Relaxed structures from a DFT study of O on S's site in free-standing monolayer 1T-HfS2

They can include metastable forms and reference structures, such as a clean host or a free molecule. Learned potentials proposed many of the starting structures, and made any amorphous part.

A slab (Hf36OS71, charge +2), relaxed in r2SCAN+rVV10:
108
Lattice="21.7999 0 0 -10.8999 18.8793 0 0 0 19" pbc="T T F"
S 1.29 1.615 7.826
S 0.232 3.446 7.823
S 19.828 0.953 8.11
S 18.255 4.124 8.143
S 16.37 7.3 8.128
S -3.65 10.464 8.071
S 0.026 10.458 8.115
S 14.518 10.474 8.13
S -5.475 13.625 8.07
S -1.82 13.627 8.067
S 1.84 13.624 8.109
S 12.694 13.665 8.128
S -3.643 16.812 8.111
S 0.007 16.799 8.106
S 3.636 16.778 8.146
S 10.883 16.886 8.144
S 16.32 1.026 8.153
S 9.075 1.09 8.168
S 12.707 1.058 8.158
S 10.874 4.193 8.214
S 14.535 4.18 8.153
S -1.715 7.281 8.179
S 9.05 7.319 8.244
S 12.705 7.321 8.177
S 3.668 10.454 8.173
S 7.254 10.461 8.219
S 10.879 10.481 8.178
S 5.457 13.615 8.163
S 9.073 13.637 8.156
S 7.235 16.76 8.155
S -7.266 16.895 8.177
S 5.373 1.053 8.269
S 7.215 4.189 8.278
S 1.786 7.269 8.272
S 5.421 7.296 8.281
S 3.537 4.138 8.391
Hf 18.179 6.244 9.54
Hf -1.867 9.489 9.499
Hf -3.638 12.579 9.504
Hf 0.002 12.593 9.502
Hf -5.43 15.658 9.496
Hf -1.806 15.725 9.499
Hf 1.808 15.724 9.546
Hf 12.683 15.762 9.536
Hf 7.349 0.009 9.573
Hf 21.665 0.097 9.618
Hf 20.001 2.977 9.613
Hf 12.713 3.142 9.62
Hf 16.342 3.128 9.553
Hf 10.907 6.292 9.648
Hf 14.541 6.278 9.589
Hf 12.712 9.432 9.589
Hf 16.333 9.416 9.558
Hf 1.869 9.501 9.578
Hf 3.643 12.602 9.588
Hf 7.266 12.58 9.625
Hf 10.895 12.594 9.591
Hf 14.508 12.578 9.558
Hf 5.432 15.715 9.6
Hf 9.068 15.729 9.555
Hf 7.194 18.833 9.61
Hf 0.022 18.874 9.583
Hf 3.612 18.866 9.596
Hf 5.442 3.157 9.72
Hf 9.086 3.156 9.685
Hf 3.643 6.275 9.724
Hf 7.271 6.291 9.722
Hf 5.464 9.431 9.69
Hf 9.089 9.44 9.65
Hf 0 6.542 9.821
Hf -7.048 18.749 9.82
Hf 1.719 3.085 9.913
O -0.074 2.051 10.414
S -1.735 5.117 10.935
S -1.83 11.54 10.947
S -3.635 14.666 10.945
S -9.148 17.956 10.934
S 14.56 2.092 11.027
S 18.19 2.062 11.034
S 16.397 5.22 11
S -3.612 8.368 10.958
S 14.555 8.384 11.011
S -5.439 11.539 10.956
S 1.785 11.552 11.004
S 12.727 11.553 11.012
S -7.272 14.708 10.956
S -0.024 14.667 10.959
S 3.599 14.671 11.021
S 7.279 14.704 11.031
S 10.909 14.73 11.001
S -1.817 17.791 10.999
S 1.791 17.803 11.018
S 9.067 17.862 11.036
S 3.552 2.005 11.142
S 7.27 2.048 11.096
S 10.916 2.068 11.059
S 1.699 5.213 11.142
S 9.1 5.235 11.12
S 12.748 5.236 11.052
S 3.596 8.411 11.1
S 7.272 8.402 11.123
S 10.923 8.399 11.066
S -0.032 8.519 11.116
S 5.436 11.56 11.064
S 9.098 11.562 11.055
S -5.351 17.733 11.112
S 5.397 17.797 11.052
S 5.433 5.229 11.177

A slab (Hf36OS71, charge +2), relaxed in r2SCAN+rVV10:
108
Lattice="21.7999 0 0 -10.8999 18.8793 0 0 0 19" pbc="T T F"
S 1.877 1.014 7.97
S 19.924 1.014 7.969
S 0.001 4.265 7.97
S 5.472 1.048 8.095
S 9.088 1.046 8.138
S 12.712 1.046 8.137
S 16.328 1.047 8.093
S 3.61 4.183 8.068
S 7.264 4.194 8.116
S 10.9 4.192 8.133
S 14.536 4.194 8.114
S 18.191 4.182 8.066
S 5.446 7.342 8.117
S 9.082 7.343 8.128
S 12.717 7.343 8.127
S 16.353 7.342 8.115
S -1.826 7.363 8.095
S 1.826 7.363 8.096
S -3.632 10.495 8.139
S 0 10.498 8.143
S 3.632 10.495 8.14
S 7.263 10.491 8.135
S 10.899 10.489 8.129
S 14.537 10.491 8.134
S -5.445 13.633 8.14
S 5.444 13.633 8.139
S 9.082 13.638 8.117
S 12.717 13.638 8.117
S -7.254 16.763 8.096
S -3.626 16.778 8.143
S 3.626 16.777 8.141
S 7.254 16.763 8.094
S 10.9 16.808 8.067
S -1.815 13.636 8.156
S 1.815 13.636 8.156
S 0 16.78 8.155
Hf 0 0.114 9.448
Hf -1.718 3.089 9.449
Hf 1.717 3.09 9.45
Hf 3.627 0.004 9.491
Hf 18.173 0.004 9.489
Hf 5.416 3.147 9.521
Hf 16.383 3.147 9.519
Hf -3.616 6.264 9.52
Hf 0 6.286 9.491
Hf 3.616 6.265 9.522
Hf -9.1 15.762 9.521
Hf 9.1 15.762 9.521
Hf 7.262 0.005 9.573
Hf 10.9 0.004 9.587
Hf 14.538 0.005 9.571
Hf 9.074 3.147 9.569
Hf 12.725 3.147 9.568
Hf 7.256 6.288 9.554
Hf 10.9 6.292 9.565
Hf 14.544 6.288 9.552
Hf -5.446 9.433 9.569
Hf -1.818 9.433 9.573
Hf 1.817 9.434 9.574
Hf 5.445 9.433 9.571
Hf 9.081 9.441 9.567
Hf 12.718 9.441 9.566
Hf -7.271 12.594 9.571
Hf -3.636 12.585 9.589
Hf 0 12.584 9.594
Hf 3.636 12.585 9.589
Hf 7.27 12.594 9.571
Hf 10.9 12.598 9.555
Hf -5.456 15.736 9.574
Hf -1.819 15.735 9.594
Hf 1.819 15.735 9.593
Hf 5.456 15.736 9.573
O 0 2.097 10.135
S 3.547 2.105 10.923
S 18.252 2.105 10.921
S -1.78 5.166 10.922
S 1.779 5.167 10.923
S -9.132 17.902 10.922
S 9.132 17.902 10.921
S 7.235 2.111 10.99
S 10.9 2.109 11.011
S 14.565 2.111 10.988
S 5.423 5.229 10.976
S 9.074 5.247 11.001
S 12.726 5.247 11
S 16.376 5.229 10.974
S -3.628 8.357 10.99
S -0.001 8.354 10.983
S 3.627 8.357 10.991
S 7.264 8.382 11.002
S 10.9 8.391 11.004
S 14.536 8.382 11.001
S -5.459 11.532 11.012
S -1.82 11.526 11.022
S 1.82 11.526 11.023
S 5.459 11.533 11.013
S 9.09 11.545 11.002
S 12.71 11.544 11.002
S -7.294 14.706 10.99
S -3.645 14.687 11.022
S 0 14.685 11.031
S 3.645 14.688 11.022
S 7.293 14.706 10.99
S 10.9 14.715 10.976
S -5.481 17.849 10.983
S -1.825 17.841 11.022
S 1.825 17.841 11.021
S 5.481 17.85 10.981

A slab (Hf36OS71), relaxed in r2SCAN+rVV10:
108
Lattice="21.7999 0 0 -10.8999 18.8793 0 0 0 19" pbc="T T F"
S 1.88 1.012 7.966
S 19.921 1.012 7.964
S 0.001 4.268 7.965
S 5.475 1.05 8.106
S 16.325 1.05 8.103
S 3.616 4.185 8.073
S 7.267 4.197 8.137
S 14.533 4.197 8.135
S 18.185 4.185 8.071
S 5.451 7.342 8.136
S 16.349 7.342 8.135
S -1.829 7.364 8.103
S 1.83 7.364 8.104
S 9.085 13.635 8.135
S 12.716 13.635 8.135
S -7.255 16.76 8.105
S 7.255 16.759 8.103
S 10.9 16.803 8.072
S 9.088 1.05 8.156
S 12.711 1.05 8.154
S 10.9 4.194 8.158
S 9.084 7.343 8.155
S 12.716 7.343 8.155
S -3.636 10.493 8.153
S 0 10.496 8.152
S 3.636 10.493 8.154
S 7.266 10.489 8.157
S 10.9 10.488 8.154
S 14.534 10.49 8.157
S -5.448 13.631 8.154
S -1.816 13.636 8.164
S 1.817 13.635 8.165
S 5.448 13.631 8.154
S -3.627 16.779 8.153
S 0 16.782 8.165
S 3.627 16.778 8.152
Hf 0 0.113 9.437
Hf -1.719 3.091 9.439
Hf 1.719 3.092 9.439
Hf 3.629 0.003 9.493
Hf 18.171 0.004 9.49
Hf 5.417 3.146 9.533
Hf 16.381 3.147 9.53
Hf -3.617 6.266 9.53
Hf 0.001 6.289 9.491
Hf 3.618 6.266 9.532
Hf -9.1 15.761 9.532
Hf 9.099 15.762 9.531
Hf 7.263 0.003 9.584
Hf 10.9 0.003 9.599
Hf 14.537 0.003 9.582
Hf 9.075 3.146 9.591
Hf 12.724 3.146 9.59
Hf 7.258 6.288 9.578
Hf 10.9 6.292 9.592
Hf 14.543 6.288 9.578
Hf -5.445 9.434 9.589
Hf -1.817 9.435 9.581
Hf 1.818 9.435 9.583
Hf 5.446 9.434 9.59
Hf 9.082 9.441 9.592
Hf 12.718 9.441 9.591
Hf -7.27 12.594 9.589
Hf -3.635 12.585 9.598
Hf 0 12.585 9.599
Hf 3.636 12.586 9.599
Hf 7.27 12.594 9.588
Hf 10.9 12.597 9.577
Hf -5.455 15.735 9.582
Hf -1.818 15.734 9.599
Hf 1.818 15.734 9.599
Hf 5.455 15.735 9.582
O 0 2.099 10.127
S 3.538 2.104 10.923
S 18.261 2.104 10.921
S -1.775 5.159 10.921
S 1.774 5.159 10.923
S -9.137 17.91 10.923
S 9.136 17.91 10.921
S 7.23 2.108 11.003
S 10.9 2.105 11.028
S 14.571 2.108 11.001
S 5.418 5.227 10.989
S 9.073 5.244 11.023
S 12.727 5.244 11.022
S 16.382 5.226 10.987
S -3.623 8.354 11.001
S 0 8.35 10.988
S 3.624 8.354 11.002
S 7.261 8.383 11.023
S 10.9 8.391 11.028
S 14.539 8.382 11.022
S -5.456 11.534 11.027
S -1.818 11.526 11.029
S 1.818 11.526 11.03
S 5.456 11.534 11.027
S 9.088 11.547 11.022
S 12.712 11.547 11.022
S -7.294 14.711 11.002
S -3.644 14.688 11.029
S 0 14.684 11.036
S 3.644 14.689 11.029
S 7.294 14.711 11.001
S 10.9 14.721 10.988
S -1.826 17.838 11.031
S 1.826 17.838 11.03
S -5.485 17.851 10.989
S 5.486 17.851 10.986

A slab (Hf36OS71, charge +1, net moment 1 μB), relaxed in r2SCAN+rVV10:
108
Lattice="21.7999 0 0 -10.8999 18.8793 0 0 0 19" pbc="T T F"
S 1.879 1.012 7.962
S 19.922 1.012 7.961
S 0.002 4.267 7.96
S 5.476 1.048 8.098
S 12.711 1.048 8.149
S 16.325 1.048 8.096
S 3.614 4.184 8.065
S 7.267 4.196 8.128
S 10.9 4.195 8.15
S 14.533 4.196 8.125
S 18.187 4.184 8.063
S 5.451 7.342 8.127
S 9.085 7.343 8.147
S 12.715 7.343 8.147
S 16.349 7.343 8.126
S -1.828 7.365 8.095
S 1.83 7.365 8.096
S -3.635 10.495 8.15
S 0.001 10.498 8.15
S 10.9 10.487 8.148
S 9.084 13.634 8.128
S 12.717 13.634 8.129
S -7.252 16.76 8.099
S 7.254 16.759 8.097
S 10.901 16.804 8.066
S 9.089 1.047 8.15
S 3.636 10.494 8.15
S 7.266 10.489 8.151
S 14.534 10.49 8.151
S -5.446 13.631 8.152
S -1.815 13.636 8.167
S 1.816 13.636 8.166
S 5.446 13.63 8.15
S -3.625 16.777 8.152
S 0 16.78 8.166
S 3.626 16.776 8.15
Hf 0 0.116 9.438
Hf -1.719 3.091 9.435
Hf 1.717 3.092 9.436
Hf 3.627 0.003 9.487
Hf 18.173 0.003 9.486
Hf 5.415 3.145 9.524
Hf 16.382 3.146 9.521
Hf -3.616 6.265 9.521
Hf 0.002 6.288 9.485
Hf 3.618 6.266 9.524
Hf -9.101 15.762 9.524
Hf 9.1 15.763 9.524
Hf 7.262 0.003 9.58
Hf 10.9 0.003 9.598
Hf 14.539 0.004 9.577
Hf 9.074 3.146 9.583
Hf 12.725 3.146 9.582
Hf 7.258 6.287 9.569
Hf 10.901 6.291 9.585
Hf 14.544 6.288 9.568
Hf -5.445 9.433 9.582
Hf -1.817 9.434 9.577
Hf 1.818 9.434 9.578
Hf 5.447 9.433 9.584
Hf 9.082 9.441 9.587
Hf 12.719 9.441 9.586
Hf -7.27 12.595 9.585
Hf -3.635 12.585 9.599
Hf 0 12.584 9.603
Hf 3.636 12.585 9.599
Hf 7.272 12.595 9.583
Hf 10.9 12.598 9.57
Hf -5.456 15.736 9.581
Hf -1.819 15.734 9.603
Hf 1.819 15.734 9.602
Hf 5.456 15.735 9.579
O 0 2.099 10.124
S 3.541 2.105 10.917
S 18.259 2.105 10.915
S -1.776 5.162 10.914
S 1.776 5.162 10.916
S -9.135 17.908 10.918
S 9.134 17.907 10.917
S 7.23 2.11 10.997
S 10.901 2.107 11.023
S 14.571 2.11 10.995
S 5.419 5.227 10.981
S 9.073 5.245 11.017
S 12.728 5.245 11.015
S 16.382 5.226 10.978
S 0 8.35 10.983
S -3.624 8.353 10.995
S 3.625 8.353 10.996
S 7.262 8.381 11.017
S 10.9 8.391 11.023
S 14.539 8.381 11.016
S -5.457 11.532 11.024
S -1.819 11.523 11.029
S 1.82 11.524 11.03
S 5.458 11.533 11.024
S 9.089 11.547 11.018
S 12.711 11.546 11.018
S -7.295 14.71 10.998
S -3.645 14.688 11.031
S 0.001 14.684 11.04
S 3.647 14.688 11.03
S 7.295 14.71 10.997
S 10.9 14.72 10.982
S -1.826 17.84 11.03
S 1.828 17.84 11.029
S -5.485 17.851 10.986
S 5.486 17.852 10.984

A slab (Hf36OS71, charge +2), relaxed in HSE06:
108
Lattice="21.8967 0 0 -10.9484 18.9631 0 0 0 19" pbc="T T F"
S 1.268 1.633 7.824
S 0.219 3.451 7.827
S 19.906 0.96 8.132
S -3.669 10.523 8.132
S -5.493 13.685 8.132
S -1.83 13.694 8.136
S 16.385 1.033 8.194
S 9.121 1.089 8.214
S 12.762 1.063 8.209
S 18.325 4.149 8.178
S 14.595 4.204 8.195
S -1.727 7.336 8.224
S 16.439 7.344 8.173
S 12.763 7.359 8.215
S 0.019 10.519 8.169
S 3.679 10.515 8.208
S 7.285 10.515 8.244
S 10.932 10.533 8.211
S 14.586 10.527 8.181
S 1.843 13.694 8.167
S 5.476 13.682 8.203
S 9.114 13.699 8.188
S 12.756 13.726 8.17
S 7.262 16.837 8.19
S -3.653 16.881 8.172
S 0.007 16.874 8.17
S 3.646 16.856 8.198
S -7.281 16.961 8.223
S 10.933 16.959 8.173
S 5.407 1.042 8.304
S 7.25 4.204 8.295
S 10.925 4.211 8.25
S 1.781 7.32 8.301
S 5.442 7.335 8.293
S 9.093 7.355 8.265
S 3.548 4.154 8.397
Hf 7.39 0.01 9.62
Hf 10.973 -0.001 9.637
Hf 21.754 0.101 9.629
Hf 20.088 2.987 9.633
Hf 16.413 3.148 9.587
Hf 14.604 6.31 9.628
Hf 18.257 6.278 9.572
Hf -1.879 9.544 9.555
Hf 12.766 9.478 9.625
Hf 16.404 9.462 9.611
Hf 1.879 9.555 9.615
Hf -3.655 12.639 9.571
Hf 14.572 12.636 9.61
Hf 0.003 12.656 9.562
Hf 3.661 12.664 9.631
Hf 10.942 12.653 9.623
Hf -5.447 15.724 9.556
Hf -1.811 15.798 9.565
Hf 1.818 15.799 9.603
Hf 5.457 15.788 9.64
Hf 9.109 15.801 9.581
Hf 12.741 15.834 9.569
Hf 7.222 18.919 9.641
Hf 3.628 18.955 9.644
Hf 5.462 3.172 9.727
Hf 9.124 3.174 9.714
Hf 12.769 3.161 9.661
Hf 3.653 6.305 9.725
Hf 7.299 6.321 9.73
Hf 10.952 6.323 9.673
Hf 5.487 9.476 9.708
Hf 9.128 9.484 9.67
Hf 7.298 12.638 9.654
Hf 1.716 3.098 9.907
Hf -0.003 6.594 9.858
Hf -7.063 18.823 9.86
O -0.079 2.061 10.414
S -1.737 5.14 10.949
S -9.191 18.049 10.947
S 16.47 5.249 11.032
S -3.63 8.403 11.001
S -5.47 11.592 11.011
S -1.836 11.595 11.007
S 1.801 11.604 11.048
S 12.775 11.605 11.049
S -3.65 14.735 11.008
S -0.019 14.737 11.018
S -7.312 14.778 10.999
S 10.955 14.8 11.026
S 3.557 2.019 11.142
S 7.293 2.071 11.118
S 10.959 2.09 11.097
S 14.625 2.111 11.064
S 18.273 2.075 11.059
S 1.703 5.233 11.141
S 9.131 5.267 11.136
S 12.798 5.268 11.084
S 3.616 8.442 11.114
S 7.301 8.437 11.133
S 10.963 8.438 11.09
S 14.612 8.423 11.051
S 5.465 11.607 11.09
S 9.136 11.612 11.078
S 3.623 14.739 11.066
S 7.317 14.77 11.058
S -1.823 17.88 11.053
S 1.804 17.89 11.069
S 5.428 17.881 11.089
S 9.11 17.947 11.056
S 5.449 5.254 11.176
S -0.028 8.569 11.159
S -5.367 17.814 11.162

A slab (Hf36OS71), relaxed in HSE06:
108
Lattice="21.8967 0 0 -10.9484 18.9631 0 0 0 19" pbc="T T F"
S 1.893 1.015 7.965
S 20.004 1.015 7.965
S 0.001 4.292 7.965
S 5.5 1.053 8.109
S 16.397 1.054 8.11
S 3.631 4.203 8.074
S 7.299 4.215 8.14
S 14.598 4.215 8.141
S 18.265 4.204 8.073
S -1.837 7.396 8.109
S 1.837 7.396 8.109
S 5.475 7.373 8.14
S 16.421 7.374 8.14
S 9.124 13.694 8.138
S 12.772 13.694 8.138
S -7.285 16.835 8.109
S 7.285 16.835 8.108
S 10.948 16.877 8.072
S 9.129 1.054 8.161
S 12.768 1.054 8.161
S 10.948 4.213 8.164
S 9.125 7.375 8.161
S 12.772 7.375 8.161
S -3.652 10.539 8.159
S 0 10.543 8.158
S 3.653 10.539 8.159
S 7.298 10.535 8.162
S 10.948 10.533 8.16
S 14.598 10.535 8.162
S -5.472 13.691 8.16
S -1.825 13.696 8.171
S 1.825 13.696 8.171
S 5.472 13.691 8.159
S -3.643 16.853 8.159
S 0 16.856 8.172
S 3.643 16.853 8.159
Hf 0.001 0.12 9.43
Hf -1.727 3.104 9.43
Hf 1.723 3.103 9.432
Hf 3.646 0.002 9.496
Hf 18.252 0.003 9.495
Hf 5.439 3.159 9.531
Hf 16.454 3.161 9.531
Hf -3.633 6.293 9.53
Hf 0.001 6.318 9.495
Hf 3.634 6.293 9.531
Hf -9.142 15.832 9.527
Hf 9.14 15.833 9.529
Hf 7.295 0.003 9.586
Hf 10.948 0.003 9.602
Hf 14.602 0.003 9.585
Hf 9.114 3.16 9.592
Hf 12.781 3.16 9.593
Hf 7.29 6.315 9.579
Hf 10.948 6.319 9.595
Hf 14.607 6.316 9.58
Hf -5.47 9.475 9.59
Hf -1.826 9.477 9.584
Hf 1.826 9.477 9.583
Hf 5.47 9.475 9.591
Hf 9.122 9.482 9.594
Hf 12.774 9.483 9.594
Hf -3.652 12.641 9.601
Hf 0 12.64 9.602
Hf 3.652 12.641 9.6
Hf -7.303 12.65 9.59
Hf 7.303 12.65 9.59
Hf 10.948 12.653 9.577
Hf -5.479 15.804 9.585
Hf -1.827 15.803 9.603
Hf 1.827 15.804 9.603
Hf 5.479 15.804 9.584
O -0.001 2.106 10.103
S 3.552 2.114 10.918
S 18.345 2.115 10.916
S -1.783 5.179 10.916
S 1.782 5.18 10.918
S -9.179 17.99 10.915
S 9.179 17.99 10.916
S 7.26 2.118 11
S 10.948 2.114 11.027
S 14.636 2.118 11
S 5.442 5.249 10.984
S 16.455 5.249 10.984
S 9.112 5.267 11.021
S 12.784 5.267 11.021
S -3.639 8.39 10.998
S 0 8.389 10.986
S 3.639 8.39 10.998
S 7.293 8.419 11.02
S 10.948 8.428 11.027
S 14.604 8.419 11.021
S -5.481 11.585 11.025
S -1.827 11.577 11.028
S 1.827 11.577 11.028
S 5.481 11.585 11.025
S 9.129 11.599 11.019
S 12.768 11.598 11.02
S 0 14.749 11.035
S -7.328 14.777 10.998
S -3.66 14.753 11.029
S 3.661 14.753 11.028
S 7.328 14.777 10.998
S 10.949 14.787 10.982
S -5.509 17.929 10.987
S -1.834 17.917 11.03
S 1.834 17.917 11.029
S 5.509 17.929 10.987

A slab (Hf36OS71, charge -1, net moment 1 μB), relaxed in r2SCAN+rVV10:
108
Lattice="21.7999 0 0 -10.8999 18.8793 0 0 0 19" pbc="T T F"
S 1.879 1.012 7.959
S 19.917 1.012 7.957
S -0.001 4.271 7.955
S 16.32 1.05 8.104
S 5.475 1.05 8.099
S 3.616 4.187 8.069
S 7.267 4.199 8.134
S 14.53 4.198 8.133
S 18.182 4.187 8.068
S 5.45 7.345 8.14
S 16.346 7.343 8.133
S -1.832 7.367 8.102
S 1.831 7.366 8.098
S 9.081 13.634 8.141
S 12.714 13.633 8.135
S -7.255 16.759 8.1
S 7.253 16.757 8.099
S 10.899 16.801 8.071
S 9.087 1.051 8.159
S 12.709 1.05 8.154
S 10.898 4.197 8.164
S 9.084 7.344 8.157
S 12.712 7.345 8.162
S -3.638 10.495 8.154
S -0.001 10.499 8.157
S 3.637 10.495 8.154
S 7.265 10.49 8.166
S 10.898 10.487 8.158
S 14.531 10.49 8.164
S -5.45 13.63 8.16
S -1.817 13.636 8.167
S 1.815 13.636 8.173
S 5.447 13.63 8.155
S -3.628 16.778 8.157
S -0.001 16.782 8.167
S 3.624 16.778 8.158
Hf -0.001 0.115 9.431
Hf -1.721 3.092 9.432
Hf 1.717 3.094 9.43
Hf 3.627 0.004 9.491
Hf 18.168 0 9.489
Hf 5.417 3.147 9.531
Hf 16.38 3.146 9.531
Hf -3.617 6.267 9.531
Hf 0.003 6.294 9.488
Hf 3.619 6.267 9.533
Hf 9.099 15.762 9.534
Hf 12.699 15.76 9.532
Hf 7.262 0.003 9.584
Hf 10.899 0.002 9.606
Hf 14.536 0.003 9.585
Hf 9.074 3.146 9.594
Hf 12.723 3.146 9.594
Hf 7.258 6.289 9.583
Hf 10.899 6.293 9.601
Hf 14.542 6.289 9.582
Hf -5.447 9.434 9.594
Hf -1.818 9.436 9.583
Hf 1.818 9.437 9.585
Hf 5.446 9.434 9.597
Hf 9.08 9.441 9.602
Hf 12.717 9.442 9.602
Hf -7.271 12.594 9.596
Hf -3.635 12.586 9.606
Hf 0 12.585 9.607
Hf 3.635 12.585 9.607
Hf 7.27 12.594 9.597
Hf 10.898 12.596 9.584
Hf -5.456 15.735 9.585
Hf -1.819 15.734 9.608
Hf 1.818 15.734 9.608
Hf 5.454 15.733 9.587
O 0 2.099 10.119
S 3.534 2.105 10.923
S 18.264 2.104 10.921
S -1.773 5.158 10.92
S 1.774 5.157 10.918
S -9.139 17.913 10.924
S 9.138 17.912 10.92
S 7.229 2.108 11.005
S 10.9 2.105 11.039
S 14.574 2.108 11.005
S 5.417 5.225 10.995
S 9.073 5.243 11.03
S 12.728 5.243 11.034
S 16.384 5.225 10.988
S 0 8.348 10.994
S -3.622 8.351 11.004
S 3.623 8.351 11.006
S 7.26 8.381 11.037
S 10.901 8.39 11.038
S 14.54 8.381 11.035
S -5.456 11.533 11.039
S -1.817 11.523 11.036
S 1.818 11.524 11.043
S 5.457 11.533 11.036
S 9.089 11.548 11.038
S 12.713 11.547 11.03
S -7.294 14.712 11.006
S -3.646 14.689 11.042
S 0.001 14.683 11.045
S 3.646 14.689 11.043
S 7.296 14.712 11.007
S 10.901 14.723 10.997
S -1.827 17.839 11.042
S 1.828 17.838 11.036
S -5.486 17.852 10.989
S 5.487 17.852 10.996

A slab (Hf36OS71, charge -2), relaxed in r2SCAN+rVV10:
108
Lattice="21.7999 0 0 -10.8999 18.8793 0 0 0 19" pbc="T T F"
S 1.876 1.015 7.965
S 19.92 1.015 7.962
S -0.002 4.268 7.963
S 5.472 1.052 8.099
S 12.71 1.052 8.145
S 16.322 1.052 8.1
S 3.613 4.185 8.078
S 7.264 4.197 8.132
S 14.532 4.197 8.129
S 18.184 4.186 8.076
S 5.447 7.342 8.134
S 9.082 7.343 8.149
S 16.348 7.343 8.13
S -1.832 7.365 8.102
S 1.83 7.363 8.097
S -3.638 10.493 8.146
S 3.635 10.492 8.143
S 10.898 10.488 8.148
S -5.452 13.633 8.15
S 5.447 13.632 8.141
S 9.082 13.637 8.132
S 12.714 13.637 8.13
S -7.258 16.761 8.099
S 3.625 16.78 8.148
S 7.255 16.76 8.095
S 10.899 16.805 8.076
S 9.085 1.052 8.151
S 10.897 4.196 8.16
S 12.713 7.344 8.153
S -0.003 10.496 8.15
S 7.264 10.49 8.158
S 14.532 10.491 8.159
S -1.819 13.637 8.153
S 1.813 13.637 8.155
S -3.631 16.781 8.151
S -0.003 16.783 8.153
Hf -0.002 0.112 9.44
Hf -1.722 3.092 9.442
Hf 1.718 3.093 9.442
Hf 3.628 0.003 9.496
Hf 18.167 0.001 9.492
Hf 5.418 3.149 9.538
Hf 16.378 3.147 9.534
Hf -3.62 6.269 9.536
Hf 0 6.293 9.494
Hf 3.617 6.268 9.537
Hf -9.101 15.759 9.537
Hf 9.097 15.76 9.535
Hf 7.262 0.004 9.582
Hf 10.898 0.002 9.598
Hf 14.535 0.003 9.58
Hf 9.074 3.147 9.593
Hf 12.722 3.147 9.592
Hf 7.257 6.29 9.582
Hf 10.898 6.293 9.597
Hf 14.54 6.289 9.58
Hf -5.447 9.436 9.592
Hf -1.818 9.437 9.583
Hf 1.816 9.438 9.58
Hf 5.444 9.435 9.59
Hf 9.08 9.442 9.594
Hf 12.716 9.442 9.596
Hf -7.271 12.594 9.591
Hf -3.636 12.587 9.598
Hf -0.001 12.586 9.596
Hf 3.634 12.586 9.594
Hf 7.268 12.594 9.589
Hf 10.898 12.597 9.58
Hf -5.455 15.736 9.581
Hf -1.82 15.735 9.597
Hf 1.817 15.734 9.595
Hf 5.452 15.735 9.578
O -0.002 2.099 10.134
S 3.536 2.105 10.934
S 18.261 2.103 10.931
S -1.774 5.159 10.932
S 1.774 5.159 10.93
S -9.139 17.911 10.933
S 9.135 17.91 10.928
S 7.23 2.107 11.006
S 10.899 2.104 11.038
S 14.57 2.107 11.004
S 5.418 5.227 11.003
S 9.073 5.244 11.032
S 12.726 5.244 11.035
S 16.381 5.226 10.995
S -3.623 8.355 11.005
S 0 8.353 10.999
S 3.623 8.356 11.004
S 7.259 8.384 11.035
S 10.899 8.392 11.033
S 14.538 8.383 11.034
S -5.456 11.535 11.038
S -1.817 11.527 11.034
S 1.817 11.528 11.036
S 5.454 11.536 11.031
S 9.086 11.548 11.034
S 12.712 11.547 11.03
S -7.293 14.711 11.005
S -3.645 14.69 11.038
S 0 14.685 11.033
S 3.643 14.69 11.035
S 7.292 14.711 11.003
S 10.898 14.72 11.001
S -1.827 17.837 11.038
S 1.826 17.836 11.032
S 5.483 17.85 10.997
S -5.485 17.85 10.995
